Relaxed point defects in TaAgCu2S4 (P-42m)

Each is one defect in a periodic cell, named by the atoms that it adds and removes. Nearby atoms may have rearranged, and its site needn't be the most stable one. Unless it was free, the lattice is the bulk crystal's, which may come from another functional.

One interstitial H atom (Ag6Cu12HS24Ta6, charge +1), loosely relaxed in r2SCAN:
49
Lattice="5.5361 -5.5361 5.9823 5.5361 -5.5361 -5.9823 5.5361 11.0721 0" pbc="T T T"
S 7.075 -3.998 -4.838
S 9.695 4.16 -4.785
H 6.799 -4.269 -3.52
Ag 5.604 0.014 -3.013
Ag 11.062 0.004 -2.995
Ag 10.667 5.143 -2.813
S 9.744 -9.696 -1.266
S 4.168 -4.167 -1.253
S 9.715 -4.119 -1.294
S 6.936 -1.366 -1.286
S 1.375 -1.342 -1.26
S 12.47 -1.323 -1.284
S 4.203 1.369 -1.308
S 9.73 1.403 -1.276
S 6.932 4.176 -1.279
S 6.915 -6.868 -1.245
Cu 11.026 -8.254 -0.016
Ta 5.553 -5.504 0.048
Ta 11.084 -5.488 -0.021
Cu 8.318 -5.449 0.013
Cu 5.554 -2.748 -0.006
Cu 11.097 -2.728 -0.034
Ta 0.02 0.018 0.004
Cu 2.812 -0.03 -0.038
Ta 5.575 0.016 -0.019
Cu 8.337 0.017 -0.025
Ta 11.095 0.034 -0.001
Cu 13.858 0.051 -0.005
Cu 5.555 2.784 -0.026
Cu 11.083 2.797 0.025
Ta 5.557 5.547 -0.008
Cu 8.321 5.518 0.021
Cu 5.579 8.31 0.002
S 12.463 -4.134 1.246
S 9.709 -6.854 1.263
S 6.921 -4.116 1.301
S 4.196 -1.348 1.263
S 9.732 -1.344 1.263
S 6.933 1.388 1.25
S 12.464 1.397 1.287
S 4.176 4.183 1.251
S 9.731 4.191 1.32
S 6.922 6.905 1.286
Ag 5.576 -5.513 3.006
Ag 11.107 -0.004 2.987
Ag 5.552 0.066 2.97
S 6.897 -1.336 4.685
S 9.746 1.391 4.691
Cu 8.324 0.032 5.949

One interstitial H atom (Ag6Cu12HS24Ta6, charge -1), loosely relaxed in r2SCAN:
49
Lattice="5.5361 -5.5361 5.9823 5.5361 -5.5361 -5.9823 5.5361 11.0721 0" pbc="T T T"
Cu 8.303 0.032 -5.967
S 6.914 -4.139 -4.715
S 9.728 4.183 -4.731
Ag 5.561 -5.519 -3.071
Ag 11.124 -0.079 -3.006
Ag 5.526 0.028 -2.936
S 6.855 4.176 -1.351
S 6.943 -6.866 -1.303
S 4.195 -4.14 -1.309
S 9.713 1.319 -1.349
S 9.65 -9.501 -1.219
S 9.696 -4.164 -1.214
S 1.584 -1.416 -1.209
S 6.882 -1.39 -1.236
S 12.475 -1.361 -1.239
S 4.166 1.357 -1.223
Cu 11.089 2.748 -0.129
Cu 8.29 5.534 -0.132
Cu 11.101 -2.76 0.011
Ta 5.536 -0.004 0.047
Cu 8.305 -0.003 -0.035
Ta 11.073 0 -0.011
Cu 13.847 0.107 0.033
Cu 5.551 2.77 -0.031
Ta 5.537 5.537 -0.01
Ta 11.049 5.515 -0.043
Cu 5.671 8.304 0.043
Cu 11.035 -8.297 0.093
Cu 8.28 -5.513 0.096
Ta 11.064 -5.525 0.064
Cu 5.536 -2.788 0.085
Cu 2.765 -0.009 0.104
S 9.614 4.069 1.07
S 12.447 -4.151 1.321
S 9.697 -1.362 1.263
S 6.929 1.382 1.273
S 12.395 1.408 1.268
S 4.174 4.161 1.258
S 6.954 6.845 1.273
S 9.696 -6.862 1.363
S 6.802 -4.257 1.38
S 4.21 -1.361 1.367
Ag 10.782 5.241 2.901
Ag 5.574 0.024 3.044
Ag 11 0.059 2.976
H 10.039 4.492 4.498
S 9.717 1.406 4.747
S 6.894 -1.346 4.771
Ta 11.027 5.488 5.797

One interstitial H atom (Ag6Cu12HS24Ta6, atomic moments summing to 0.7 μB), loosely relaxed in r2SCAN:
49
Lattice="5.5361 -5.5361 5.9823 5.5361 -5.5361 -5.9823 5.5361 11.0721 0" pbc="T T T"
S 6.893 -4.174 -4.717
S 9.716 4.172 -4.727
Ag 5.536 -5.534 -3.044
Ag 11.091 -0.06 -3.001
Ag 5.551 0.01 -2.953
S 6.923 -6.879 -1.303
S 4.178 -4.156 -1.299
S 12.452 -1.372 -1.256
S 9.704 1.335 -1.321
S 6.877 4.171 -1.313
S 9.671 -9.544 -1.209
S 9.688 -4.156 -1.235
S 1.539 -1.391 -1.207
S 6.888 -1.401 -1.242
S 4.171 1.35 -1.24
Cu 11.085 2.751 -0.089
Cu 8.285 5.542 -0.07
Ta 11.06 -5.52 0.038
Cu 13.83 -5.513 0.005
Cu 11.079 -2.762 0.014
Ta 5.542 -0.012 0.032
Cu 8.302 -0.01 -0.026
Ta 11.066 -0.004 -0.008
Cu 13.839 0.05 0.015
Cu 5.546 2.763 -0.021
Ta 5.53 5.533 -0.006
Ta 11.05 5.517 -0.039
Cu 5.615 8.303 0.018
Cu 11.066 -8.293 0.085
Cu 8.288 -5.526 0.05
Cu 5.52 -2.786 0.063
Cu 2.779 0 0.101
S 9.652 4.11 1.153
S 9.695 -6.88 1.331
S 12.44 -4.156 1.305
S 4.195 -1.369 1.348
S 9.694 -1.364 1.273
S 6.921 1.372 1.273
S 12.412 1.387 1.266
S 4.163 4.159 1.259
S 6.921 6.872 1.281
S 6.825 -4.245 1.356
Ag 5.558 0.039 3.029
Ag 11.03 0.022 2.983
Ag 10.912 5.376 2.963
H 10.116 4.571 4.398
S 6.887 -1.351 4.745
S 9.712 1.389 4.726
Ta 11.038 5.5 5.879
